Relaxed surfaces of AlHf4N3 (P63/mmc)

Miller indices refer to the conventional cell with roughly a = 3.2 Å, c = 24.7 Å. A slab's termination, or an adsorbate's site, needn't be the most stable one. Unless it was free, the lattice is the bulk crystal's, which may come from another functional.

A (10-16) slab (10 Al, 40 Hf and 30 N atoms), relaxed in PBEsol:
80
Lattice="3.1701 0 0 0 29.6307 0 0 0 25.6741" pbc="T T F"
Hf 1.585 0.517 7.616
N 0 25.321 7.791
Al 0 6.08 8.007
Hf 0 3.136 8.115
N 0 16.385 8.07
N 0 10.132 8.229
N 0 13.256 8.23
Hf 1.585 17.889 8.21
Hf 1.585 14.851 8.319
Hf 1.585 11.671 8.412
N 1.585 28.227 8.405
Hf 1.585 8.62 8.457
Hf 0 23.446 8.451
Al 0 20.264 8.739
Hf 1.585 26.143 8.829
N 0 1.141 8.998
N 1.585 23.958 9.841
Hf 0 28.731 9.818
Al 1.585 4.588 10.155
N 1.585 14.916 10.447
Hf 0 16.505 10.412
Hf 1.585 1.713 10.467
N 0 26.586 10.543
N 1.585 8.565 10.642
Hf 0 10.132 10.565
N 1.585 11.764 10.554
Hf 0 13.367 10.558
Hf 0 6.999 10.709
Hf 1.585 21.803 10.653
Al 1.585 18.901 10.917
Hf 0 24.466 11.308
N 1.585 29.271 11.304
N 0 22.4 12.126
Hf 1.585 27.201 12.075
Al 0 3.084 12.494
Hf 1.585 14.991 12.691
Hf 0 0.173 12.77
N 0 10.237 12.837
Hf 1.585 11.843 12.822
N 0 13.423 12.767
N 1.585 25.052 12.837
N 0 7.05 12.907
Hf 1.585 8.63 12.853
Hf 0 20.301 12.904
Hf 1.585 5.482 12.983
Al 0 17.389 13.18
N 0 27.704 13.548
Hf 1.585 22.903 13.599
N 1.585 20.833 14.37
Hf 0 25.638 14.366
Al 1.585 1.572 14.757
N 1.585 11.909 15.032
Hf 0 13.475 14.965
Hf 1.585 28.301 15.021
Hf 0 7.106 15.116
N 1.585 8.71 15.12
Hf 0 10.341 15.109
N 0 23.518 15.131
N 1.585 5.558 15.227
Hf 1.585 18.761 15.207
Hf 0 3.969 15.262
Al 1.585 15.885 15.519
N 1.585 26.146 15.833
Hf 0 21.373 15.856
N 0 19.332 16.676
Hf 1.585 23.961 16.845
Al 0 0.209 16.935
Hf 1.585 11.854 17.217
Hf 0 26.658 17.223
Hf 1.585 8.802 17.262
N 1.585 21.877 17.269
Hf 1.585 5.622 17.355
N 0 7.217 17.444
N 0 10.341 17.445
Hf 1.585 2.585 17.464
N 0 4.088 17.604
Hf 0 17.338 17.559
Al 0 14.394 17.667
N 0 24.783 17.883
Hf 1.585 19.956 18.058

A (0001) slab (2 Al, 8 Hf and 6 N atoms), relaxed in PBEsol with the first 9 atoms held:
16
Lattice="3.1701 0 0 -1.5851 2.7454 0 0 0 37.3489" pbc="T T F"
Hf 0 1.83 12.311
N 0 0 13.658
Hf 1.585 0.915 15.004
N 0 1.83 16.257
Hf 0 0 17.534
Al 1.585 0.915 19.815
Hf 0 0 22.096
N 0 1.83 23.373
Hf 1.585 0.915 24.626
Al 0 1.83 7.502
Hf 0 0 9.775
N 1.585 0.915 11.054
N 0 0 25.962
Hf 0 1.83 27.316
N 1.585 0.915 28.563
Hf 0 0 29.833

A (10-14) slab (10 Al, 40 Hf and 30 N atoms), relaxed in PBEsol:
80
Lattice="3.1701 0 0 0 26.9673 0 0 0 27.2766" pbc="T T F"
Hf 1.585 0.877 7.702
Hf 0 3.501 7.808
Hf 0 16.804 7.753
N 1.585 15.313 7.866
Al 1.585 19.168 8.12
Hf 0 13.852 8.381
N 1.585 12.266 8.572
N 0 23.129 8.607
N 1.585 26.061 8.771
N 0 1.688 8.97
Hf 0 10.751 9.034
N 1.585 9.205 9.127
Hf 0 21.32 9.445
Hf 1.585 24.065 9.5
Al 1.585 5.242 9.557
Hf 0 7.749 9.599
Hf 1.585 15.877 10.149
Hf 0 26.767 10.085
Hf 1.585 2.459 10.339
Al 0 18.303 10.337
N 0 14.301 10.454
Hf 1.585 12.791 10.842
N 1.585 22.033 10.84
N 0 11.219 11.125
N 0 24.764 11.144
Hf 1.585 9.616 11.422
N 1.585 0.556 11.477
N 0 8.092 11.759
Hf 1.585 20.062 11.986
Al 0 4.132 12.081
Hf 1.585 6.565 12.099
Hf 0 22.791 12.195
Hf 0 14.763 12.636
Hf 1.585 25.602 12.559
Al 1.585 17.215 12.732
Hf 0 1.31 12.843
N 1.585 13.244 13.011
Hf 0 11.706 13.342
N 0 20.893 13.33
N 1.585 10.13 13.638
N 1.585 23.613 13.638
Hf 0 8.553 13.934
N 0 26.333 13.946
N 1.585 7.015 14.266
Hf 0 18.95 14.433
Al 1.585 3.044 14.545
Hf 0 5.496 14.641
Hf 1.585 21.624 14.718
Hf 0 24.435 15.081
Hf 1.585 13.694 15.178
Al 0 16.127 15.195
Hf 1.585 0.198 15.291
N 0 12.167 15.517
N 1.585 19.703 15.8
Hf 1.585 10.643 15.855
N 0 22.463 16.133
N 0 9.04 16.152
Hf 1.585 7.469 16.435
N 1.585 25.194 16.436
N 0 5.959 16.823
Al 0 1.957 16.94
Hf 1.585 17.8 16.937
Hf 1.585 4.382 17.127
Hf 0 20.46 17.191
Hf 0 12.51 17.677
Al 1.585 15.017 17.719
Hf 1.585 23.162 17.776
Hf 0 25.907 17.831
N 1.585 11.054 18.15
Hf 0 9.509 18.243
N 0 18.571 18.306
N 1.585 21.166 18.505
N 1.585 7.993 18.705
N 0 24.098 18.67
Hf 0 6.408 18.896
Al 1.585 1.092 19.156
N 1.585 4.946 19.411
Hf 0 3.456 19.524
Hf 0 16.758 19.469
Hf 1.585 19.383 19.574

A (10-15) slab (10 Al, 40 Hf and 30 N atoms), relaxed in PBEsol with the first 27 atoms held:
80
Lattice="3.1701 0 0 1.5851 28.197 0 0 0 26.5245" pbc="T T F"
Hf 1.585 6.035 11.142
Hf 3.17 0.713 11.319
N 1.585 21.471 11.364
N 3.17 24.187 11.83
Hf 1.585 19.465 12.341
N 1.585 26.903 12.296
Hf 3.17 14.143 12.518
N 1.585 12.582 12.696
Al 1.585 16.581 12.829
Hf 3.17 22.12 12.774
Hf 3.17 11.042 12.885
N 1.585 9.421 13.029
Al 1.585 2.26 13.229
Hf 3.17 7.799 13.173
Hf 1.585 24.918 13.285
N 1.585 6.259 13.363
Hf 3.17 4.698 13.54
Hf 3.17 27.573 13.717
N 3.17 20.135 13.762
N 1.585 22.851 14.228
Hf 3.17 18.128 14.739
N 3.17 25.567 14.694
Hf 1.585 12.807 14.916
N 3.17 11.246 15.094
Al 3.17 15.245 15.228
Hf 1.585 20.784 15.172
Hf 1.585 9.706 15.283
Hf 1.585 22.19 7.602
N 3.17 1.273 7.662
N 1.585 15.203 7.805
Hf 3.17 16.709 7.835
Hf 3.17 24.834 8.025
N 1.585 12.088 8.199
Hf 3.17 13.69 8.166
Al 1.585 19.136 8.164
N 1.585 8.979 8.45
Hf 1.585 27.601 8.447
Al 1.585 4.982 8.518
Hf 3.17 10.524 8.505
Hf 1.585 2.029 8.661
Hf 3.17 7.483 8.779
N 3.17 22.787 8.958
N 1.585 25.494 9.448
N 1.585 0.08 9.861
Hf 3.17 20.776 9.946
Hf 1.585 15.486 10.133
N 3.17 13.909 10.285
Hf 1.585 23.467 10.342
Hf 1.585 12.374 10.505
Al 3.17 17.922 10.457
N 3.17 10.771 10.63
Al 3.17 3.587 10.783
Hf 1.585 9.141 10.779
Hf 3.17 26.231 10.849
N 3.17 7.585 10.963
N 3.17 8.074 15.43
Al 3.17 0.933 15.588
Hf 1.585 6.473 15.552
Hf 3.17 23.593 15.707
N 3.17 4.939 15.771
Hf 1.585 3.361 15.923
Hf 1.585 26.284 16.089
N 1.585 18.791 16.194
N 3.17 21.535 16.602
N 1.585 24.291 17.077
Hf 3.17 11.36 17.282
Hf 1.585 16.821 17.316
Al 1.585 13.838 17.531
Hf 3.17 8.318 17.555
N 1.585 9.864 17.608
Hf 3.17 5.158 17.89
N 1.585 6.757 17.861
Hf 3.17 19.495 17.874
Al 3.17 27.928 17.874
Hf 1.585 22.21 18.073
Hf 3.17 2.143 18.22
N 1.585 3.647 18.251
N 3.17 17.491 18.332
Hf 3.17 24.881 18.43
N 1.585 20.369 18.827

A (10-17) slab (10 Al, 40 Hf and 30 N atoms), relaxed in PBEsol with the first 27 atoms held:
80
Lattice="3.1701 0 0 1.5851 31.2404 0 0 0 25.642" pbc="T T F"
Hf 1.585 14.711 10.853
N 3.17 16.262 10.903
Hf 1.585 17.832 10.967
N 3.17 25.251 10.952
Hf 1.585 30.05 11.214
Al 3.17 20.193 11.649
Hf 3.17 23.118 11.609
N 1.585 27.863 11.829
Hf 1.585 1.367 12.049
Al 1.585 4.292 12.009
Hf 1.585 25.675 12.444
Hf 3.17 6.653 12.691
N 3.17 30.475 12.706
N 1.585 8.223 12.755
Hf 3.17 9.774 12.804
N 1.585 11.398 12.911
Hf 3.17 13.022 13.018
N 1.585 14.573 13.067
Hf 3.17 16.143 13.131
N 1.585 23.562 13.116
Hf 3.17 28.361 13.379
Al 1.585 18.504 13.813
Hf 1.585 21.429 13.773
N 3.17 26.174 13.993
Al 3.17 2.603 14.174
Hf 1.585 30.919 14.214
Hf 3.17 23.986 14.608
N 1.585 31.022 7.698
Hf 1.585 4.554 7.763
Al 1.585 7.561 7.818
Hf 1.585 29.091 8.224
N 1.585 11.633 8.315
Hf 3.17 10.099 8.422
N 1.585 2.681 8.481
N 1.585 14.755 8.54
Hf 3.17 13.156 8.603
N 1.585 17.893 8.62
Hf 1.585 0.552 8.789
Hf 3.17 16.347 8.756
Hf 3.17 19.377 8.867
N 1.585 26.933 8.921
Hf 1.585 24.909 9.478
Al 1.585 21.706 9.587
N 3.17 29.525 9.677
Al 3.17 5.945 9.841
Hf 3.17 3.065 9.917
Hf 3.17 27.366 10.28
N 3.17 0.906 10.477
Hf 1.585 8.329 10.556
N 3.17 9.894 10.595
Hf 1.585 11.463 10.644
N 3.17 13.099 10.742
Hf 1.585 4.961 14.855
N 3.17 6.548 14.941
N 1.585 28.783 14.904
Hf 1.585 8.102 14.954
N 3.17 9.707 15.079
Hf 1.585 11.341 15.179
N 3.17 12.909 15.228
Hf 1.585 14.473 15.269
N 3.17 21.866 15.298
Hf 1.585 26.627 15.538
Hf 3.17 19.732 15.926
Al 3.17 16.857 15.999
N 1.585 24.481 16.138
Al 1.585 1.065 16.253
Hf 3.17 29.083 16.37
Hf 1.585 22.234 16.786
N 3.17 27.02 16.944
Hf 3.17 3.415 16.953
Hf 3.17 6.452 17.071
N 1.585 4.903 17.201
Hf 3.17 9.646 17.219
N 1.585 8.047 17.277
Hf 3.17 12.706 17.401
N 1.585 20.173 17.36
N 1.585 11.171 17.509
Hf 3.17 24.998 17.55
Al 1.585 15.252 18.005
Hf 1.585 18.286 18.08

A (10-15) slab (10 Al, 40 Hf and 30 N atoms), relaxed in PBEsol with the first 29 atoms held:
80
Lattice="3.1701 0 0 1.5851 28.197 0 0 0 26.8135" pbc="T T F"
N 3.17 21.514 11.608
Hf 1.585 16.792 12.119
N 1.585 24.23 12.074
Hf 3.17 11.47 12.296
N 1.585 9.909 12.474
Al 1.585 13.908 12.607
Hf 3.17 19.447 12.551
Hf 3.17 8.369 12.663
N 1.585 6.748 12.807
Hf 3.17 5.126 12.951
Al 3.17 27.784 13.007
N 1.585 3.586 13.141
Hf 1.585 22.245 13.063
Hf 3.17 2.025 13.318
N 3.17 17.462 13.54
Hf 3.17 24.9 13.495
N 1.585 20.178 14.006
Hf 3.17 15.455 14.517
N 3.17 22.894 14.472
Hf 1.585 10.134 14.694
N 3.17 8.572 14.872
Hf 1.585 18.111 14.95
Al 3.17 12.572 15.005
Hf 1.585 7.033 15.061
N 3.17 5.411 15.205
Hf 1.585 3.79 15.349
Al 1.585 26.447 15.405
N 3.17 2.25 15.539
Hf 3.17 20.908 15.461
N 1.585 12.463 7.57
Hf 3.17 13.955 7.596
Hf 3.17 10.963 7.949
Hf 3.17 22.057 7.885
N 1.585 9.37 7.978
Al 1.585 16.293 8.105
N 1.585 6.263 8.229
Al 1.585 2.223 8.328
Hf 3.17 7.814 8.288
Hf 1.585 24.844 8.26
Hf 3.17 4.778 8.572
Hf 3.17 27.49 8.66
N 3.17 20.209 8.83
N 1.585 22.821 9.197
Hf 3.17 18.235 9.638
N 3.17 25.553 9.657
Hf 1.585 12.808 9.901
N 3.17 11.216 10.066
Hf 1.585 20.81 10.163
Hf 1.585 9.675 10.285
Al 3.17 15.217 10.28
N 3.17 8.081 10.416
Al 3.17 0.884 10.598
Hf 1.585 6.454 10.559
Hf 3.17 23.553 10.604
N 3.17 4.899 10.754
Hf 1.585 3.347 10.941
N 1.585 18.784 11.11
Hf 1.585 26.242 11.074
Hf 1.585 0.685 15.71
N 1.585 16.129 15.949
Hf 1.585 23.624 15.862
N 3.17 18.867 16.395
Hf 1.585 14.091 16.842
N 1.585 21.57 16.858
Hf 3.17 8.709 17.065
Hf 3.17 5.657 17.334
N 1.585 7.205 17.384
Al 1.585 11.211 17.36
N 1.585 4.095 17.645
Hf 3.17 16.744 17.583
Hf 3.17 2.493 17.669
Al 3.17 25.284 17.66
N 1.585 0.986 18.039
Hf 1.585 27.677 18.017
Hf 1.585 19.489 18.073
N 3.17 14.652 18.199
Hf 3.17 22.206 18.21
N 1.585 17.535 18.578
N 3.17 20.421 19.028
Hf 3.17 12.922 19.147

A (10-18) slab (10 Al, 40 Hf and 30 N atoms), relaxed in PBEsol with the first 29 atoms held:
80
Lattice="3.1701 0 0 0 33.0003 0 0 0 25.2452" pbc="T T F"
Al 1.585 0.332 10.763
N 0 21.315 11.082
N 1.585 28.241 11.127
Al 0 16.223 11.446
Hf 0 2.644 11.598
Hf 0 19.144 11.598
Hf 1.585 26.087 11.659
N 1.585 4.206 11.765
Hf 0 5.75 11.916
N 1.585 7.364 12.129
N 1.585 23.864 12.129
Hf 0 8.978 12.342
N 1.585 10.522 12.493
Hf 1.585 21.641 12.599
Hf 0 12.085 12.66
Hf 0 28.585 12.66
Al 0 31.505 12.812
N 1.585 19.488 13.131
N 0 26.413 13.176
Al 1.585 14.396 13.495
Hf 1.585 0.817 13.647
Hf 1.585 17.317 13.647
Hf 0 24.26 13.708
N 0 2.379 13.814
Hf 1.585 3.923 13.965
N 0 5.537 14.178
N 0 22.037 14.178
Hf 1.585 7.151 14.391
N 0 8.695 14.542
Hf 0 6.414 7.61
N 1.585 7.95 7.585
Hf 1.585 29.516 7.612
Hf 0 9.447 7.963
N 1.585 11.032 7.994
N 1.585 27.485 8.127
Hf 0 12.597 8.313
N 1.585 14.15 8.287
Hf 0 32.097 8.505
Hf 0 15.615 8.628
Hf 1.585 25.342 8.59
Al 0 2.009 8.807
N 1.585 23.178 9.132
N 0 30 9.061
Hf 1.585 4.46 9.517
Al 1.585 17.902 9.472
Hf 1.585 21.102 9.584
Hf 0 27.851 9.573
N 0 6.021 9.731
Hf 1.585 7.59 9.882
N 0 9.219 10.092
N 0 25.674 10.088
Hf 1.585 10.801 10.31
N 0 12.354 10.429
Hf 0 23.5 10.538
Hf 1.585 13.926 10.621
Hf 1.585 30.389 10.602
Hf 1.585 10.269 14.686
Hf 0 19.818 14.685
Hf 1.585 26.811 14.722
Al 1.585 29.873 14.777
N 0 17.66 15.194
N 1.585 24.557 15.23
Al 0 12.609 15.571
Hf 0 15.499 15.705
Hf 0 32.145 15.656
N 1.585 0.604 15.989
Hf 0 2.16 15.953
Hf 1.585 22.254 15.965
N 1.585 20.132 16.116
N 1.585 3.728 16.273
Hf 0 5.326 16.312
Al 0 28.286 16.453
Hf 1.585 17.982 16.641
N 1.585 6.832 16.705
Hf 0 8.368 16.701
Hf 0 24.907 16.68
N 1.585 15.844 17.144
N 0 22.958 17.079
Al 1.585 10.878 17.467
Hf 1.585 13.913 17.739

A (10-18) slab (10 Al, 40 Hf and 30 N atoms), relaxed in PBEsol with the first 30 atoms held:
80
Lattice="3.1701 0 0 0 33.0003 0 0 0 25.2899" pbc="T T F"
Hf 0 1.669 10.809
N 1.585 3.214 10.96
Hf 0 4.776 11.127
Hf 1.585 14.333 11.066
Hf 0 21.276 11.127
Al 0 24.197 11.279
N 1.585 12.18 11.598
N 0 19.105 11.643
Al 1.585 7.087 11.962
Hf 1.585 10.008 12.114
Hf 1.585 26.508 12.114
Hf 0 16.951 12.175
N 0 28.071 12.281
Hf 1.585 29.615 12.432
N 0 14.728 12.645
N 0 31.229 12.645
Hf 1.585 32.843 12.858
N 0 1.386 13.009
Hf 0 12.506 13.115
Hf 1.585 2.949 13.176
Hf 1.585 19.449 13.176
Al 1.585 22.37 13.328
N 0 10.352 13.647
N 1.585 17.277 13.692
Al 0 5.26 14.011
Hf 0 8.181 14.163
Hf 1.585 15.124 14.224
Hf 0 24.681 14.163
N 1.585 26.243 14.33
Hf 0 27.788 14.481
N 1.585 15.614 7.687
Hf 1.585 13.67 8.101
Hf 0 20.47 8.144
Hf 1.585 30.275 8.121
N 0 31.808 8.097
Hf 1.585 0.311 8.471
N 0 1.89 8.499
Al 1.585 10.125 8.457
N 0 18.443 8.657
Hf 1.585 3.448 8.822
N 0 5.003 8.78
Hf 0 16.303 8.818
Hf 1.585 23.004 9.036
Hf 1.585 6.459 9.103
Al 1.585 25.902 9.318
N 0 14.036 9.548
N 1.585 20.892 9.594
Hf 0 28.333 10.032
Al 0 8.653 10.082
Hf 0 11.775 10.07
Hf 1.585 18.756 10.11
N 1.585 29.891 10.247
Hf 0 31.456 10.397
N 1.585 0.081 10.604
N 1.585 16.541 10.578
N 1.585 12.916 14.712
N 1.585 29.376 14.686
Hf 0 31.001 14.893
N 1.585 32.566 15.043
Hf 1.585 10.701 15.18
Hf 0 17.682 15.22
Al 0 20.804 15.208
Hf 0 1.124 15.258
N 1.585 8.565 15.696
N 0 15.421 15.742
Al 1.585 3.555 15.972
Hf 1.585 22.998 16.187
Hf 1.585 6.453 16.254
Hf 0 13.154 16.472
N 0 24.454 16.51
Hf 1.585 26.009 16.468
N 0 11.014 16.633
Al 1.585 19.332 16.833
N 0 27.567 16.791
Hf 1.585 29.146 16.819
Hf 0 8.987 17.146
Hf 1.585 15.787 17.189
N 0 30.649 17.193
Hf 1.585 32.182 17.169
N 1.585 13.843 17.603
